Relaxed structures from a DFT study of these cases:
- HfCl4 adsorbed on a full inhibitor layer of diethyl disulfide (bound by Et2S2 → 2 C2H5S*; 2.7 per nm²) on bare W(110)
- the reaction HfCl4 → HfCl3* + Cl* at a full inhibitor layer of diethyl disulfide (bound by Et2S2 → 2 C2H5S*; 2.7 per nm²) on bare W(110)
- the reaction [C2H5S]* + HfCl4 → Cl* + [C2H5S]HfCl3 at a full inhibitor layer of diethyl disulfide (bound by Et2S2 → 2 C2H5S*; 2.7 per nm²) on bare W(110)
- HfCl4 adsorbed on a full inhibitor layer of diethyl disulfide (bound by Et2S2 → 2 C2H5S*; 2.7 per nm²), less one molecule per cell, on bare W(110)
- the reaction HfCl4 → HfCl3* + Cl* at a full inhibitor layer of diethyl disulfide (bound by Et2S2 → 2 C2H5S*; 2.7 per nm²), less one molecule per cell, on bare W(110)
- the reaction HfCl4 → HfCl4* (between the inhibitors) at a full inhibitor layer of diethyl disulfide (bound by Et2S2 → 2 C2H5S*; 2.7 per nm²), less one molecule per cell, on bare W(110)

They can include metastable forms and reference structures, such as a clean host or a free molecule. Learned potentials proposed many of the starting structures, and made any amorphous part.

A slab (C16Cl4H40HfS8W84), relaxed in r2SCAN+rVV10 with the first 42 atoms held:
153
Lattice="12.9382 0 0 -5.9863 11.47 0 0 0 30" pbc="T T F"
W 3.862 0.273 6
W 11.586 0.819 6
W 6.373 1.365 6
W 1.159 1.912 6
W 8.883 2.458 6
W 3.669 3.004 6
W -1.545 3.55 6
W 6.179 4.096 6
W 0.965 4.643 6
W 8.69 5.189 6
W 3.476 5.735 6
W -1.738 6.281 6
W 5.986 6.827 6
W 0.772 7.374 6
W 8.497 7.92 6
W 3.283 8.466 6
W -1.931 9.012 6
W 5.793 9.558 6
W 0.579 10.104 6
W -4.635 10.651 6
W 3.09 11.197 6
W 0 0 8.235
W 7.724 0.546 8.235
W 2.51 1.092 8.235
W 10.235 1.639 8.235
W 5.021 2.185 8.235
W -0.193 2.731 8.235
W 7.531 3.277 8.235
W 2.317 3.823 8.235
W 10.042 4.37 8.235
W 4.828 4.916 8.235
W -0.386 5.462 8.235
W 7.338 6.008 8.235
W 2.124 6.554 8.235
W -3.09 7.101 8.235
W 4.635 7.647 8.235
W -0.579 8.193 8.235
W 7.145 8.739 8.235
W 1.931 9.285 8.235
W -3.283 9.832 8.235
W 4.441 10.378 8.235
W -0.772 10.924 8.235
W 0.958 4.65 10.442
W 8.689 5.194 10.432
W -1.76 6.298 10.441
W 3.28 8.473 10.429
W 3.86 0.282 10.509
W 11.593 0.809 10.475
W 6.38 1.369 10.489
W 1.168 1.921 10.492
W 8.892 2.458 10.48
W 3.673 2.976 10.462
W -1.544 3.544 10.463
W 6.183 4.088 10.474
W 3.479 5.729 10.474
W 5.99 6.837 10.451
W 0.774 7.382 10.485
W 8.475 7.934 10.45
W -1.934 9.001 10.47
W 5.786 9.563 10.479
W 0.572 10.098 10.482
W -4.623 10.657 10.483
W 3.081 11.202 10.473
W -0.214 2.68 12.639
W 4.834 4.945 12.556
W -0.345 5.434 12.552
W 7.364 6.012 12.636
W -3.065 7.072 12.635
W 4.641 7.647 12.646
W -0.74 10.951 12.624
W 0.013 0.017 12.694
W 7.763 0.536 12.727
W 10.212 1.655 12.652
W 7.527 3.325 12.665
W 2.34 3.817 12.678
W 10.07 4.364 12.664
W 2.209 6.586 12.663
W 7.191 8.752 12.665
W 1.932 9.285 12.654
W -3.287 9.78 12.662
W 4.431 10.368 12.665
W 2.495 1.013 12.792
W 5.062 2.198 12.777
W -0.6 8.176 12.768
S 1.211 5.129 14.339
S 6.237 7.299 14.415
S 10.897 3.108 14.537
Cl 3.173 2.579 14.587
S -1.786 6.839 14.645
S 0.559 9.28 14.658
S 5.784 10.599 14.681
S -2.79 11.002 14.735
S 6.39 2.785 14.753
H 5.685 5.023 15.124
Cl 8.139 0.344 15.351
H 1.43 7.239 15.419
Hf 5.698 0.272 15.566
H -3.486 8.097 15.743
H 10.429 0.772 15.803
C 5.764 4.162 15.789
H -4.798 10.297 15.799
H 9.426 4.27 15.945
H 3.154 8.95 15.931
H 1.127 1.335 15.967
C -2.468 7.854 16.044
C 1.175 8.131 15.984
C 11.364 0.296 16.064
H 12.145 1.048 16.078
C 9.932 3.324 16.136
H 4.782 3.873 16.139
H -1.879 8.767 16.083
H 9.188 2.529 16.167
H 0.607 3.765 16.183
C 1.021 4.774 16.152
C 5.875 7.58 16.225
H 5.233 8.457 16.204
C -3.958 10.868 16.193
H 0.244 5.482 16.445
H 5.278 6.71 16.503
H 7.617 4.911 16.593
H 2.919 5.736 16.57
C 1.604 0.736 16.746
H 0.352 7.939 16.67
C 2.392 8.698 16.674
C 6.711 4.419 16.943
H 7.583 8.711 16.88
H -3.406 10.281 16.93
H 2.881 4.007 16.951
C 2.296 4.926 16.956
H 7.805 6.964 16.982
H 2.449 1.289 17.149
C 7.085 7.77 17.102
Cl 4.824 1.735 17.319
H -1.456 4.231 17.336
H -2.966 6.168 17.316
H 2.146 9.588 17.25
C 10.791 3.391 17.377
H 6.984 3.483 17.43
C -2.408 7.106 17.356
H 2.808 7.952 17.359
H 4.435 10.308 17.35
C 5.264 11.015 17.375
H 11.368 2.479 17.529
Cl -0.495 10.243 17.506
H 0.887 0.581 17.558
H -1.378 6.876 17.639
H 6.178 10.467 17.612
H 6.236 5.053 17.695
H 2.049 5.16 17.995
H 11.058 0.245 18.193
H -2.832 7.722 18.154
H 6.777 7.789 18.152
H 10.15 3.529 18.253

A slab (C14ClH35S7W84), relaxed in r2SCAN+rVV10 with the first 42 atoms held:
141
Lattice="12.9382 0 0 -5.9863 11.47 0 0 0 30" pbc="T T F"
W 3.862 0.273 6
W 11.586 0.819 6
W 6.373 1.365 6
W 1.159 1.912 6
W 8.883 2.458 6
W 3.669 3.004 6
W -1.545 3.55 6
W 6.179 4.096 6
W 0.965 4.643 6
W 8.69 5.189 6
W 3.476 5.735 6
W -1.738 6.281 6
W 5.986 6.827 6
W 0.772 7.374 6
W 8.497 7.92 6
W 3.283 8.466 6
W -1.931 9.012 6
W 5.793 9.558 6
W 0.579 10.104 6
W -4.635 10.651 6
W 3.09 11.197 6
W 0 0 8.235
W 7.724 0.546 8.235
W 2.51 1.092 8.235
W 10.235 1.639 8.235
W 5.021 2.185 8.235
W -0.193 2.731 8.235
W 7.531 3.277 8.235
W 2.317 3.823 8.235
W 10.042 4.37 8.235
W 4.828 4.916 8.235
W -0.386 5.462 8.235
W 7.338 6.008 8.235
W 2.124 6.554 8.235
W -3.09 7.101 8.235
W 4.635 7.647 8.235
W -0.579 8.193 8.235
W 7.145 8.739 8.235
W 1.931 9.285 8.235
W -3.283 9.832 8.235
W 4.441 10.378 8.235
W -0.772 10.924 8.235
W 8.707 5.188 10.434
W 3.28 8.468 10.408
W 3.854 0.307 10.453
W 11.587 0.814 10.467
W 6.375 1.373 10.493
W 1.179 1.926 10.469
W 8.884 2.456 10.475
W 3.673 3.017 10.489
W -1.536 3.552 10.466
W 6.178 4.087 10.495
W 0.968 4.645 10.481
W 3.481 5.72 10.482
W -1.745 6.299 10.479
W 6.003 6.832 10.451
W 0.767 7.378 10.473
W 8.48 7.903 10.471
W -1.937 9.009 10.486
W 5.785 9.55 10.492
W 0.569 10.103 10.458
W -4.642 10.62 10.47
W 3.078 11.198 10.478
W 0.028 0.016 12.614
W 2.467 1.032 12.621
W 10.193 1.599 12.637
W -0.221 2.687 12.642
W 4.851 4.963 12.649
W -0.355 5.457 12.625
W 7.4 5.993 12.625
W 4.581 7.653 12.585
W 1.951 9.244 12.611
W -3.298 9.846 12.59
W -0.815 10.92 12.595
W 7.745 0.527 12.685
W 7.535 3.289 12.689
W 10.066 4.384 12.655
W 2.14 6.588 12.652
W -3.052 7.086 12.724
W 4.453 10.374 12.698
W 5.061 2.211 12.777
W 2.335 3.849 12.76
W -0.608 8.228 12.762
W 7.134 8.708 12.769
S 0.724 10.328 14.339
S 11.03 3.028 14.419
S 5.943 6.8 14.354
S 1.196 5.278 14.473
S 6.172 10.223 14.528
Cl 3.129 2.229 14.64
S 6.553 2.34 14.733
S -1.831 7.54 14.824
H -3.444 9.226 15.406
H -1.808 9.88 15.48
H 5.528 4.362 15.552
H -0.198 0.796 15.684
H 3.097 7.203 15.766
C -2.427 9.028 15.763
H -5.024 10.971 15.994
C 6.85 11.217 15.972
H 8.763 0.091 16.12
H 9.402 2.494 16.053
C 5.984 3.508 16.058
H 2.998 9.815 16.095
C 10.46 2.737 16.164
C 1.38 5.984 16.188
H 8.17 6.668 16.203
H 0.661 6.806 16.206
C 6.058 7.125 16.198
H 7.795 8.384 16.245
C 0.938 10.447 16.188
H 3.486 5.574 16.321
H 7.903 4.422 16.382
H 5.383 7.967 16.363
H 10.998 1.863 16.533
H 10.239 4.85 16.534
C 2.799 6.413 16.46
C 2.399 10.621 16.528
H 0.32 11.295 16.489
H 5.205 2.967 16.601
C 7.478 7.409 16.614
H 0.516 9.518 16.577
H 5.646 6.236 16.673
H 1.041 5.195 16.863
C 7.135 3.901 16.957
C 10.698 3.975 17
H -1.173 4.18 17.103
H 5.061 11.067 17.175
C -2.385 8.765 17.256
C 6.133 10.889 17.264
H 7.591 3.017 17.411
H 2.903 6.779 17.487
H -2.95 7.871 17.52
H -1.359 8.618 17.6
H 6.28 9.846 17.55
H 2.538 10.619 17.613
H 7.563 7.399 17.704
H 6.804 4.556 17.768
H -2.806 9.612 17.806
H 10.272 3.847 18
H 12.501 0.046 18.076

A slab (C12Cl4H30HfS6W84), relaxed in r2SCAN+rVV10 with the first 42 atoms held:
137
Lattice="12.9382 0 0 -5.9863 11.47 0 0 0 27.5" pbc="T T F"
W 3.862 0.273 6
W 11.586 0.819 6
W 6.373 1.365 6
W 1.159 1.912 6
W 8.883 2.458 6
W 3.669 3.004 6
W -1.545 3.55 6
W 6.179 4.096 6
W 0.965 4.643 6
W 8.69 5.189 6
W 3.476 5.735 6
W -1.738 6.281 6
W 5.986 6.827 6
W 0.772 7.374 6
W 8.497 7.92 6
W 3.283 8.466 6
W -1.931 9.012 6
W 5.793 9.558 6
W 0.579 10.104 6
W -4.635 10.651 6
W 3.09 11.197 6
W 0 0 8.235
W 7.724 0.546 8.235
W 2.51 1.092 8.235
W 10.235 1.639 8.235
W 5.021 2.185 8.235
W -0.193 2.731 8.235
W 7.531 3.277 8.235
W 2.317 3.823 8.235
W 10.042 4.37 8.235
W 4.828 4.916 8.235
W -0.386 5.462 8.235
W 7.338 6.008 8.235
W 2.124 6.554 8.235
W -3.09 7.101 8.235
W 4.635 7.647 8.235
W -0.579 8.193 8.235
W 7.145 8.739 8.235
W 1.931 9.285 8.235
W -3.283 9.832 8.235
W 4.441 10.378 8.235
W -0.772 10.924 8.235
W 1.158 1.932 10.438
W 3.277 8.447 10.434
W 3.861 0.284 10.48
W 11.597 0.826 10.466
W 6.367 1.356 10.506
W 8.893 2.464 10.468
W 3.665 2.993 10.458
W -1.544 3.559 10.48
W 6.179 4.088 10.486
W 0.958 4.64 10.48
W 8.681 5.178 10.452
W 3.475 5.728 10.476
W -1.762 6.282 10.458
W 5.989 6.828 10.465
W 0.763 7.367 10.477
W 8.493 7.922 10.479
W -1.919 9.034 10.493
W 5.789 9.551 10.473
W 0.591 10.103 10.455
W -4.632 10.651 10.482
W 3.097 11.193 10.47
W 7.809 0.576 12.649
W 2.51 1.135 12.63
W 4.801 4.916 12.594
W -3.084 7.092 12.611
W -0.615 8.153 12.619
W 1.926 9.24 12.632
W 4.478 10.395 12.598
W 6.934 11.437 12.613
W 10.241 1.612 12.658
W 5.037 2.228 12.721
W -0.186 2.693 12.654
W 7.527 3.293 12.715
W 2.308 3.812 12.687
W 10.038 4.374 12.678
W -0.395 5.48 12.683
W 7.331 5.994 12.667
W 2.141 6.585 12.669
W 4.615 7.637 12.658
W 7.161 8.769 12.692
W -3.326 9.766 12.711
W -0.742 10.912 12.768
S 6.248 7.312 14.435
S 1.042 10.585 14.406
S -2.5 11.306 14.381
S 11.107 3.067 14.468
S 1.241 5.167 14.456
S 6.364 2.54 14.767
H 5.552 4.744 15.389
H 11.822 0.51 15.778
H 9.594 1.735 15.799
H -4.451 8.766 15.838
C 6.001 3.917 15.945
H 7.999 4.718 15.932
H 3.673 6.176 15.927
Cl -1.258 8.099 15.949
H 1.318 6.958 16.04
H 3.471 10.741 16.019
C 10.54 2.22 16.051
C 1.557 5.899 16.146
C 3.63 0.135 16.198
H 2.015 1.558 16.226
C 6.528 7.934 16.172
H 6.021 8.902 16.193
C 1.324 10.816 16.225
H 4.436 0.868 16.283
H 8.499 7.071 16.329
H 7.222 0.422 16.392
H 2.73 9.181 16.373
C 11.602 1.266 16.539
C 8.002 8.033 16.488
H 5.258 3.519 16.642
H 3.213 4.591 16.558
C 2.977 5.655 16.589
C 2.679 10.251 16.59
H -2.045 10.659 16.64
H -4.468 11.371 16.584
C 2.31 0.638 16.737
H 10.352 3.038 16.749
C 7.271 4.339 16.655
H 0.505 10.297 16.725
H -0.409 1.796 16.764
H 0.825 5.413 16.798
H 6 7.232 16.823
H 7.724 3.492 17.178
H 11.268 0.756 17.447
H 7.069 5.12 17.393
H 8.138 8.331 17.532
H 3.122 6.016 17.61
H 2.868 10.401 17.657
H 2.396 0.836 17.808
Hf -1.336 7.586 18.185
Cl -2.261 5.483 18.437
Cl 0.792 7.693 19.078
Cl -2.588 9.197 19.268

A slab (C12Cl4H30HfS6W84), relaxed in r2SCAN+rVV10 with the first 42 atoms held:
137
Lattice="12.9382 0 0 -5.9863 11.47 0 0 0 27.5" pbc="T T F"
W 3.862 0.273 6
W 11.586 0.819 6
W 6.373 1.365 6
W 1.159 1.912 6
W 8.883 2.458 6
W 3.669 3.004 6
W -1.545 3.55 6
W 6.179 4.096 6
W 0.965 4.643 6
W 8.69 5.189 6
W 3.476 5.735 6
W -1.738 6.281 6
W 5.986 6.827 6
W 0.772 7.374 6
W 8.497 7.92 6
W 3.283 8.466 6
W -1.931 9.012 6
W 5.793 9.558 6
W 0.579 10.104 6
W -4.635 10.651 6
W 3.09 11.197 6
W 0 0 8.235
W 7.724 0.546 8.235
W 2.51 1.092 8.235
W 10.235 1.639 8.235
W 5.021 2.185 8.235
W -0.193 2.731 8.235
W 7.531 3.277 8.235
W 2.317 3.823 8.235
W 10.042 4.37 8.235
W 4.828 4.916 8.235
W -0.386 5.462 8.235
W 7.338 6.008 8.235
W 2.124 6.554 8.235
W -3.09 7.101 8.235
W 4.635 7.647 8.235
W -0.579 8.193 8.235
W 7.145 8.739 8.235
W 1.931 9.285 8.235
W -3.283 9.832 8.235
W 4.441 10.378 8.235
W -0.772 10.924 8.235
W 1.159 1.93 10.439
W 3.278 8.45 10.435
W 3.86 0.281 10.476
W 11.597 0.826 10.466
W 6.369 1.356 10.503
W 8.893 2.464 10.469
W 3.667 2.99 10.453
W -1.544 3.558 10.481
W 6.181 4.088 10.488
W 0.957 4.64 10.482
W 8.682 5.178 10.451
W 3.476 5.728 10.476
W -1.759 6.28 10.462
W 5.989 6.83 10.465
W 0.764 7.367 10.478
W 8.493 7.921 10.478
W -1.917 9.033 10.492
W 5.788 9.553 10.473
W 0.592 10.104 10.456
W -4.633 10.651 10.48
W 3.097 11.194 10.471
W 7.804 0.587 12.648
W 2.513 1.132 12.628
W 4.798 4.916 12.589
W -3.083 7.094 12.616
W -0.612 8.151 12.616
W 1.926 9.246 12.637
W 4.475 10.4 12.6
W 6.931 11.438 12.613
W 10.237 1.615 12.67
W 5.035 2.219 12.71
W -0.191 2.693 12.653
W 7.514 3.301 12.726
W 2.305 3.809 12.681
W 10.037 4.378 12.672
W -0.39 5.481 12.693
W 7.333 6.004 12.666
W 2.142 6.594 12.67
W 4.617 7.639 12.66
W 7.163 8.772 12.695
W -3.324 9.765 12.707
W -0.748 10.916 12.773
S 1.304 5.164 14.448
S 6.263 7.309 14.43
S 1.032 10.606 14.402
S -2.513 11.286 14.381
S 11.096 3.074 14.459
S 6.26 2.677 14.782
H 5.101 4.802 15.138
H 11.638 0.524 15.85
C 5.614 4.085 15.795
H -4.32 8.47 15.871
H 9.561 1.999 15.96
C 10.572 2.38 16.121
Cl -1.254 7.838 16.101
H 3.37 10.944 16.099
H 1.897 1.345 16.247
H 6.486 4.591 16.218
C 1.745 5.698 16.172
H 2.836 5.684 16.197
C 6.587 7.832 16.192
C 1.221 10.833 16.23
C -2.434 11.447 16.216
H 1.402 6.729 16.263
H 8.462 6.765 16.292
H 6.177 8.841 16.262
H 7.019 0.425 16.405
H 4.344 0.707 16.394
H 3.789 3.112 16.385
H 2.753 9.324 16.425
C 8.066 7.764 16.496
H -4.545 11.139 16.55
C 11.551 1.328 16.587
C 2.606 10.384 16.643
H -2.127 10.471 16.589
C 2.208 0.422 16.742
H -0.395 1.759 16.729
H 0.431 10.235 16.688
H 10.531 3.244 16.788
H 5.996 7.153 16.811
C 4.666 3.565 16.856
H 1.437 3.727 16.993
H 0.02 4.769 17.08
C 1.11 4.754 17.17
H 11.223 0.897 17.537
H 5.151 2.812 17.482
H 4.325 4.374 17.509
H 8.239 8.005 17.55
H 2.746 10.547 17.714
H 2.264 0.598 17.819
H 1.379 5.025 18.193
Hf -1.388 7.612 18.383
Cl -2.36 5.585 18.92
Cl 0.751 7.78 19.236
Cl -2.611 9.358 19.272

A slab (C12H30S6W84), relaxed in r2SCAN+rVV10 with the first 42 atoms held:
132
Lattice="12.9382 0 0 -5.9863 11.47 0 0 0 25" pbc="T T F"
W 3.862 0.273 6
W 11.586 0.819 6
W 6.373 1.365 6
W 1.159 1.912 6
W 8.883 2.458 6
W 3.669 3.004 6
W -1.545 3.55 6
W 6.179 4.096 6
W 0.965 4.643 6
W 8.69 5.189 6
W 3.476 5.735 6
W -1.738 6.281 6
W 5.986 6.827 6
W 0.772 7.374 6
W 8.497 7.92 6
W 3.283 8.466 6
W -1.931 9.012 6
W 5.793 9.558 6
W 0.579 10.104 6
W -4.635 10.651 6
W 3.09 11.197 6
W 0 0 8.235
W 7.724 0.546 8.235
W 2.51 1.092 8.235
W 10.235 1.639 8.235
W 5.021 2.185 8.235
W -0.193 2.731 8.235
W 7.531 3.277 8.235
W 2.317 3.823 8.235
W 10.042 4.37 8.235
W 4.828 4.916 8.235
W -0.386 5.462 8.235
W 7.338 6.008 8.235
W 2.124 6.554 8.235
W -3.09 7.101 8.235
W 4.635 7.647 8.235
W -0.579 8.193 8.235
W 7.145 8.739 8.235
W 1.931 9.285 8.235
W -3.283 9.832 8.235
W 4.441 10.378 8.235
W -0.772 10.924 8.235
W 1.161 1.93 10.441
W 3.28 8.448 10.435
W 3.86 0.283 10.479
W 11.596 0.824 10.465
W 6.367 1.355 10.504
W 8.892 2.464 10.47
W 3.661 2.997 10.462
W -1.544 3.559 10.479
W 6.18 4.088 10.487
W 0.958 4.64 10.487
W 8.677 5.181 10.45
W 3.478 5.729 10.473
W -1.761 6.28 10.462
W 5.988 6.828 10.464
W 0.762 7.364 10.48
W 8.493 7.921 10.475
W -1.917 9.032 10.49
W 5.788 9.553 10.471
W 0.592 10.104 10.455
W -4.633 10.652 10.475
W 3.097 11.194 10.473
W 2.516 1.134 12.628
W -0.182 2.697 12.635
W 4.802 4.919 12.588
W -3.074 7.092 12.619
W -0.614 8.15 12.617
W 1.928 9.241 12.633
W 4.477 10.398 12.601
W 6.931 11.432 12.609
W 7.803 0.579 12.651
W 10.236 1.609 12.674
W 5.037 2.222 12.714
W 7.519 3.296 12.726
W 2.312 3.815 12.695
W 10.038 4.376 12.663
W -0.394 5.485 12.723
W 7.337 6.002 12.667
W 2.144 6.587 12.661
W 4.622 7.636 12.659
W 7.164 8.767 12.681
W -3.324 9.762 12.702
W -0.749 10.913 12.777
S 11.097 3.072 14.432
S 1.037 10.588 14.403
S -2.529 11.269 14.381
S 1.248 5.237 14.498
S 6.263 7.324 14.452
S 6.297 2.585 14.776
H 5.346 4.774 15.258
H -4.276 8.601 15.727
H 3.424 6.911 15.765
C 5.755 3.966 15.874
H 0.929 7.131 15.897
H 9.483 2.374 16.038
H 3.374 11.266 15.988
C 10.55 2.583 16.144
H 7.708 4.834 16.073
C 1.427 6.182 16.106
C 6.62 8.063 16.138
H 6.226 9.079 16.071
C 1.279 10.825 16.223
C -2.523 11.293 16.225
H 3.033 9.567 16.317
H 6.936 0.377 16.42
H 1.812 1.203 16.361
H 11.086 1.659 16.368
H 8.476 6.995 16.424
H -4.654 10.976 16.371
H 4.235 0.547 16.498
H 4.942 3.555 16.479
C 2.869 6.351 16.522
C 8.096 8.018 16.457
H -2.216 10.29 16.53
C 2.735 10.59 16.56
C 2.087 0.211 16.725
C 6.916 4.446 16.719
H 3.356 5.383 16.653
H 0.609 10.113 16.711
H 10.355 4.623 16.812
H 0.843 5.615 16.834
H 6.016 7.483 16.84
C 10.841 3.697 17.126
H -1.024 3.883 17.199
H 7.331 3.627 17.312
H 6.605 5.239 17.405
H 2.924 6.892 17.472
H 8.279 8.421 17.458
H 2.905 10.763 17.626
H 2.076 0.218 17.818
H 10.469 3.436 18.12

A slab (C12Cl4H30HfS6W84), relaxed in r2SCAN+rVV10 with the first 42 atoms held:
137
Lattice="12.9382 0 0 -5.9863 11.47 0 0 0 27.5" pbc="T T F"
W 3.862 0.273 6
W 11.586 0.819 6
W 6.373 1.365 6
W 1.159 1.912 6
W 8.883 2.458 6
W 3.669 3.004 6
W -1.545 3.55 6
W 6.179 4.096 6
W 0.965 4.643 6
W 8.69 5.189 6
W 3.476 5.735 6
W -1.738 6.281 6
W 5.986 6.827 6
W 0.772 7.374 6
W 8.497 7.92 6
W 3.283 8.466 6
W -1.931 9.012 6
W 5.793 9.558 6
W 0.579 10.104 6
W -4.635 10.651 6
W 3.09 11.197 6
W 0 0 8.235
W 7.724 0.546 8.235
W 2.51 1.092 8.235
W 10.235 1.639 8.235
W 5.021 2.185 8.235
W -0.193 2.731 8.235
W 7.531 3.277 8.235
W 2.317 3.823 8.235
W 10.042 4.37 8.235
W 4.828 4.916 8.235
W -0.386 5.462 8.235
W 7.338 6.008 8.235
W 2.124 6.554 8.235
W -3.09 7.101 8.235
W 4.635 7.647 8.235
W -0.579 8.193 8.235
W 7.145 8.739 8.235
W 1.931 9.285 8.235
W -3.283 9.832 8.235
W 4.441 10.378 8.235
W -0.772 10.924 8.235
W 1.162 1.925 10.441
W 8.504 7.9 10.449
W 3.074 11.205 10.448
W 3.857 0.272 10.458
W 11.592 0.822 10.47
W 6.368 1.356 10.5
W 8.895 2.461 10.466
W 3.677 2.997 10.46
W -1.532 3.558 10.474
W 6.189 4.104 10.498
W 0.962 4.64 10.479
W 8.689 5.189 10.498
W 3.467 5.747 10.457
W -1.746 6.272 10.46
W 5.987 6.823 10.482
W 0.765 7.374 10.479
W 3.3 8.455 10.451
W -1.922 9.027 10.49
W 5.792 9.556 10.452
W 0.587 10.11 10.462
W -4.634 10.65 10.472
W 0.009 0.024 12.611
W 4.993 2.18 12.646
W 2.283 3.802 12.649
W 4.837 4.963 12.647
W -0.568 8.164 12.595
W 7.156 8.763 12.605
W 1.923 9.257 12.632
W 4.448 10.418 12.614
W 7.774 0.62 12.675
W 2.497 1.139 12.653
W 10.223 1.608 12.652
W -0.214 2.692 12.681
W 7.538 3.299 12.703
W 10.068 4.363 12.723
W -0.369 5.475 12.668
W 2.148 6.61 12.685
W -3.08 7.086 12.688
W 4.605 7.615 12.673
W -3.321 9.802 12.65
W 7.369 6.067 12.769
W -0.783 10.938 12.784
S 5.777 3.599 14.406
S 1.338 5.141 14.439
S 5.533 9.16 14.36
S 1.017 10.579 14.395
S -2.564 11.302 14.432
S 11.172 2.853 14.573
Cl -2.823 7.775 15.107
Hf 9.566 5.324 15.322
Cl 7.266 6.31 15.295
H 11.3 0.667 15.477
H 3.937 5.757 15.769
H 0.811 8.072 15.786
C 10.891 1.572 15.93
H 5.229 1.136 15.952
H 9.81 1.473 16.027
H 2.972 7.209 15.96
H 1.395 0.944 16.11
H 4.189 3.404 16.136
C 5.273 3.268 16.159
C 1.846 5.393 16.22
C 5.401 9.054 16.219
H -3.543 10.087 16.248
C 1.057 10.172 16.204
C -2.967 11.009 16.232
C 3.118 6.196 16.343
H -0.669 8.87 16.303
H 5.221 8.004 16.444
H 2.125 10.18 16.432
H 6.774 1.784 16.522
C 0.409 8.833 16.46
H 4.516 9.645 16.465
C 5.691 1.888 16.593
H 1.936 4.379 16.616
H 7.515 8.955 16.57
H 6.867 10.604 16.55
H 5.744 4.058 16.744
H 0.987 5.87 16.688
H -2.014 10.849 16.738
H 0.574 10.995 16.729
C 2.25 0.728 16.756
H 2.871 1.624 16.788
Cl 8.557 3.709 16.81
Cl -1.516 5.475 16.867
C 6.665 9.576 16.859
H -0.313 2.215 17.047
C 11.577 1.965 17.216
H 3.416 6.253 17.395
H 0.592 8.515 17.489
H 5.393 1.709 17.631
H 11.092 2.821 17.68
H 1.882 0.521 17.765
H 11.537 1.12 17.912
H 6.576 9.556 17.948

A slab (C12Cl4H30HfS6W84), relaxed in r2SCAN+rVV10 with the first 42 atoms held:
137
Lattice="12.9382 0 0 -5.9863 11.47 0 0 0 27.5" pbc="T T F"
W 3.862 0.273 6
W 11.586 0.819 6
W 6.373 1.365 6
W 1.159 1.912 6
W 8.883 2.458 6
W 3.669 3.004 6
W -1.545 3.55 6
W 6.179 4.096 6
W 0.965 4.643 6
W 8.69 5.189 6
W 3.476 5.735 6
W -1.738 6.281 6
W 5.986 6.827 6
W 0.772 7.374 6
W 8.497 7.92 6
W 3.283 8.466 6
W -1.931 9.012 6
W 5.793 9.558 6
W 0.579 10.104 6
W -4.635 10.651 6
W 3.09 11.197 6
W 0 0 8.235
W 7.724 0.546 8.235
W 2.51 1.092 8.235
W 10.235 1.639 8.235
W 5.021 2.185 8.235
W -0.193 2.731 8.235
W 7.531 3.277 8.235
W 2.317 3.823 8.235
W 10.042 4.37 8.235
W 4.828 4.916 8.235
W -0.386 5.462 8.235
W 7.338 6.008 8.235
W 2.124 6.554 8.235
W -3.09 7.101 8.235
W 4.635 7.647 8.235
W -0.579 8.193 8.235
W 7.145 8.739 8.235
W 1.931 9.285 8.235
W -3.283 9.832 8.235
W 4.441 10.378 8.235
W -0.772 10.924 8.235
W 1.163 1.926 10.442
W 8.881 2.448 10.448
W -1.528 3.541 10.448
W 8.666 5.188 10.45
W -1.742 6.293 10.446
W 3.854 0.271 10.463
W 11.588 0.825 10.479
W 6.367 1.357 10.494
W 3.678 3.003 10.458
W 6.181 4.104 10.491
W 0.96 4.638 10.483
W 3.465 5.746 10.461
W 5.986 6.826 10.49
W 0.774 7.371 10.475
W 8.508 7.913 10.464
W 3.297 8.458 10.455
W -1.919 9.038 10.513
W 5.795 9.553 10.465
W 0.584 10.101 10.478
W -4.637 10.653 10.474
W 3.087 11.205 10.469
W 0.022 0.019 12.599
W 2.504 1.142 12.629
W 10.059 4.384 12.558
W -3.1 7.028 12.615
W 1.893 9.243 12.637
W 4.473 10.41 12.634
W 7.792 0.615 12.675
W 10.243 1.624 12.727
W 5 2.188 12.661
W -0.234 2.701 12.699
W 7.549 3.281 12.682
W 2.296 3.801 12.653
W 4.851 4.961 12.656
W -0.41 5.45 12.674
W 2.139 6.598 12.676
W 4.597 7.601 12.683
W -0.592 8.172 12.655
W 7.154 8.757 12.651
W 7.392 6.055 12.763
W -3.302 9.813 12.752
W -0.745 10.998 12.771
S 5.787 3.612 14.423
S 1.271 5.12 14.423
S 5.519 9.093 14.397
S 1.047 10.616 14.396
S -2.516 11.405 14.451
Cl -2.283 8.209 14.581
S 11.28 2.569 14.759
Hf 9.467 4.504 15.214
Cl 7.594 6.146 15.383
H 12.197 0.542 15.619
H 3.732 5.885 15.923
H 2.761 7.34 15.853
H 4.057 3.668 15.999
H 1.257 0.73 16.085
H 5.025 1.303 16.06
C 11.511 1.269 16.059
H 0.788 8.325 16.107
H 10.537 0.791 16.184
C 5.115 3.442 16.154
C 1.613 5.548 16.207
C 5.437 8.761 16.233
H -3.427 10.033 16.215
C 1.177 10.441 16.23
C -2.953 11.013 16.229
H 5.3 7.684 16.319
C 2.864 6.379 16.363
H 2.257 10.42 16.392
H 0.707 6.054 16.541
H 7.567 8.733 16.507
Cl -1.951 5.666 16.638
H -0.6 9.266 16.629
H 4.535 9.275 16.573
C 2.123 0.63 16.739
H 5.591 4.244 16.722
H 1.676 4.582 16.712
C 0.483 9.185 16.706
H 0.776 11.357 16.661
H 2.625 1.598 16.763
C 5.329 2.08 16.762
Cl 8.594 2.881 16.755
H 6.825 10.313 16.817
H -2.007 10.955 16.768
C 6.693 9.236 16.925
H 6.375 1.935 17.016
H 0.01 2.434 17.18
C -0.924 1.892 17.344
H 3.061 6.559 17.425
H 1.776 0.389 17.747
H 4.734 1.981 17.674
H 11.282 2.596 17.74
H 0.738 8.99 17.751
H 6.644 9.002 17.992
H 12.192 1.122 18.1
